Relaxed crystal structures

SrCuCrF6 (I4/mmm), relaxed in r2SCAN+U:
{"group": "I4/mmm", "cell": {"a": 5.616, "c": 16.52}, "sites": [["Sr", "4e", 0, 0, 0.1473], ["Cu", "4d", 0, 0.5, 0.25], ["Cr", "4c", 0, 0.5, 0], ["F", "8f", 0.25, 0.25, 0.25], ["F", "8g", 0, 0.5, 0.1156], ["F", "8h", 0.2301, 0.2301, 0]]}

SrCuCrF6 (P-31c), relaxed in r2SCAN+U:
{"group": "P-31c", "cell": {"a": 5.456, "c": 10.111}, "sites": [["Sr", "2b", 0, 0, 0], ["Cu", "2c", "1/3", "2/3", 0.25], ["Cr", "2d", "2/3", "1/3", 0.25], ["F", "12i", 0.3799, 0.0413, 0.1423]]}

SrCuCrF6 (P-1), relaxed in r2SCAN+U:
{"group": "P-1", "cell": {"a": 5.774, "b": 5.725, "c": 9.76, "alpha": 100.98, "beta": 89.53, "gamma": 121.97}, "sites": [["Sr", "2i", 0.702, 0.3991, 0.1225], ["Cu", "1g", 0, 0.5, 0.5], ["Cu", "1h", 0.5, 0.5, 0.5], ["Cr", "2i", 0.3928, 0.7771, 0.2339], ["F", "2i", 0.6467, 0.154, 0.3308], ["F", "2i", 1.1032, 0.7075, 0.3531], ["F", "2i", 0.5333, 0.6002, 0.33], ["F", "2i", 0.2742, 0.9261, 0.1148], ["F", "2i", 0.136, 0.4222, 0.1135], ["F", "2i", 0.6403, 0.7914, 0.1018]]}

SrCrF5 (P212121), relaxed in r2SCAN+U:
{"group": "P2_12_12_1", "cell": {"a": 13.294, "b": 5.59, "c": 4.991}, "sites": [["Sr", "4a", 0.0913, 0.5943, -0.0062], ["Cr", "4a", 0.1617, 0.1113, 0.4239], ["F", "4a", 0.2709, 0.1161, 0.6859], ["F", "4a", 0.0809, 0.3169, 0.6284], ["F", "4a", 0.0568, 0.1185, 0.1709], ["F", "4a", 0.2255, 0.3738, 0.2571], ["F", "4a", 0.0946, 0.8541, 0.5908]]}

SrCuCrF6 (P21), relaxed in r2SCAN+U:
{"group": "P2_1", "cell": {"a": 5.635, "b": 4.928, "c": 33.561, "beta": 90.25}, "sites": [["Sr", "2a", 0.613, 0.9938, 0.3314], ["Sr", "2a", 0.1063, 0.5149, 0.262], ["Sr", "2a", 0.9087, 0.0157, 0.135], ["Sr", "2a", 0.406, 0.5044, 0.0631], ["Cu", "2a", 0.1215, 0.4711, 0.4615], ["Cu", "2a", 0.8651, 0.0682, 0.4387], ["Cu", "2a", 0.3735, 0.0637, 0.4402], ["Cu", "2a", 0.6204, 0.4917, 0.4599], ["Cr", "2a", 0.1175, 0.4197, 0.3628], ["Cr", "2a", 0.6223, 0.0909, 0.2329], ["Cr", "2a", 0.3915, 0.5902, 0.1633], ["Cr", "2a", 0.888, 0.9308, 0.0349], ["F", "2a", 0.1216, 0.6403, 0.4101], ["F", "2a", 0.3533, 0.6079, 0.3339], ["F", "2a", 0.1103, 0.1808, 0.3183], ["F", "2a", 0.357, 0.1857, 0.3857], ["F", "2a", 0.8901, 0.6256, 0.335], ["F", "2a", 0.6224, 0.828, 0.1895], ["F", "2a", 0.8325, 0.8834, 0.2636], ["F", "2a", 0.6346, 0.345, 0.2747], ["F", "2a", 0.8782, 0.2631, 0.2073], ["F", "2a", 0.3737, 0.9168, 0.2612], ["F", "2a", 0.3897, 0.3275, 0.207], ["F", "2a", 0.1818, 0.3866, 0.1318], ["F", "2a", 0.383, 0.8442, 0.1216], ["F", "2a", 0.1358, 0.7632, 0.189], ["F", "2a", 0.6433, 0.418, 0.1363], ["F", "2a", 0.8819, 0.1957, 0.9916], ["F", "2a", 0.6797, 0.1328, 0.0667], ["F", "2a", 0.8835, 0.6751, 0.0765], ["F", "2a", 0.6295, 0.7591, 0.0094], ["F", "2a", 0.1411, 0.103, 0.062], ["F", "2a", 0.8681, 0.199, 0.3851], ["F", "2a", 0.6174, 0.7299, 0.4163], ["F", "2a", 0.1173, 0.347, 0.5149], ["F", "2a", 0.3706, -0.1547, 0.4879]]}

CuF (Pnma), relaxed in r2SCAN+U:
{"group": "Pnma", "cell": {"a": 6.798, "b": 2.82, "c": 4.844}, "sites": [["Cu", "4c", 0.5634, 0.25, 0.2017], ["F", "4c", 0.8287, 0.25, 0.0774]]}

SrCuCrF6 (P212121), relaxed in r2SCAN+U:
{"group": "P2_12_12_1", "cell": {"a": 10.274, "b": 8.998, "c": 5.281}, "sites": [["Sr", "4a", 0.4379, 0.5667, 0.2618], ["Cu", "4a", 0.8392, 0.6088, 0.3073], ["Cr", "4a", 0.8704, 0.2476, 0.3002], ["F", "4a", 0.0275, 0.2088, 0.4845], ["F", "4a", 0.8282, 0.3711, 0.5887], ["F", "4a", 0.7902, 0.0745, 0.4422], ["F", "4a", 0.7099, 0.2785, 0.12], ["F", "4a", 0.9429, 0.4264, 0.1634], ["F", "4a", 0.9408, 0.1484, 0.011]]}

SrCuCrF6 (P21), relaxed in r2SCAN+U:
{"group": "P2_1", "cell": {"a": 33.6, "b": 5.551, "c": 5.042, "beta": 87.87}, "sites": [["Sr", "2a", 0.1424, 0.5943, 0.8397], ["Sr", "2a", 0.2634, 0.4003, 0.3061], ["Sr", "2a", 0.3388, 0.9115, 0.7964], ["Sr", "2a", 0.4632, 0.1008, 0.2655], ["Cu", "2a", 0.0626, 0.0682, 0.0453], ["Cu", "2a", 0.9635, 0.1405, -0.0541], ["Cu", "2a", 0.067, 0.2891, 0.5086], ["Cu", "2a", 0.9629, 0.3637, 0.4763], ["Cr", "2a", 0.1622, 0.0724, 0.2769], ["Cr", "2a", 0.2378, 0.9009, 0.7512], ["Cr", "2a", 0.365, 0.401, 0.3545], ["Cr", "2a", 0.4362, 0.6141, 0.8382], ["F", "2a", 0.2064, 0.1031, 0.5179], ["F", "2a", 0.195, 0.8875, 1.0185], ["F", "2a", 0.409, 0.3958, 0.09], ["F", "2a", 0.3924, 0.6168, 0.5952], ["F", "2a", 0.1266, 0.2406, 0.5194], ["F", "2a", 0.2714, 0.7174, 0.9626], ["F", "2a", 0.3324, 0.2089, 0.1451], ["F", "2a", 0.4686, 0.8104, 0.6167], ["F", "2a", 0.1213, 0.0312, 1.0244], ["F", "2a", 0.2792, 0.911, 0.4894], ["F", "2a", 0.323, 0.3945, 0.6119], ["F", "2a", 0.478, 0.6222, 0.0762], ["F", "2a", 0.1842, 0.3567, 0.1235], ["F", "2a", 0.2167, 0.6138, 0.6114], ["F", "2a", 0.3892, 0.1285, 0.5057], ["F", "2a", 0.4119, 0.8859, 1.0018], ["F", "2a", 0.1486, 0.7711, 0.4044], ["F", "2a", 0.2597, 0.1833, 0.8916], ["F", "2a", 0.3411, 0.6738, 0.2083], ["F", "2a", 0.4611, 0.3463, 0.674], ["F", "2a", 0.0848, 0.484, 0.1187], ["F", "2a", 0.0806, 0.6967, 0.6403], ["F", "2a", 0.0144, 0.2522, 0.0154], ["F", "2a", 0.0155, 0.4606, 0.5209]]}

SrCuCrF6 (P-1), relaxed in r2SCAN+U:
{"group": "P-1", "cell": {"a": 5.096, "b": 5.609, "c": 16.945, "alpha": 91.75, "beta": 100.61, "gamma": 91.48}, "sites": [["Sr", "2i", 0.0843, 0.1546, 0.1225], ["Sr", "2i", 0.2909, 0.3825, 0.7256], ["Cu", "2i", 0.2755, 0.6344, 0.5112], ["Cu", "2i", 0.3077, 0.1226, 0.52], ["Cr", "2i", 0.2866, 0.137, 0.3252], ["Cr", "2i", 0.4925, 0.6606, 0.072], ["F", "2i", 0.0046, 0.3536, 0.5756], ["F", "2i", 0.0595, 0.9101, 0.2602], ["F", "2i", 0.0738, 0.3704, 0.2725], ["F", "2i", 0.1027, 0.1299, 0.415], ["F", "2i", 0.1945, 0.832, 0.0212], ["F", "2i", 0.323, 0.6159, 0.1599], ["F", "2i", 0.2236, 0.5126, 0.8701], ["F", "2i", 0.3382, 0.3531, 0.0236], ["F", "2i", 0.3439, 0.0547, 0.8824], ["F", "2i", 0.4862, 0.1685, 0.2422], ["F", "2i", 0.4733, 0.6179, 0.6165], ["F", "2i", 0.4763, 0.1095, 0.6298]]}
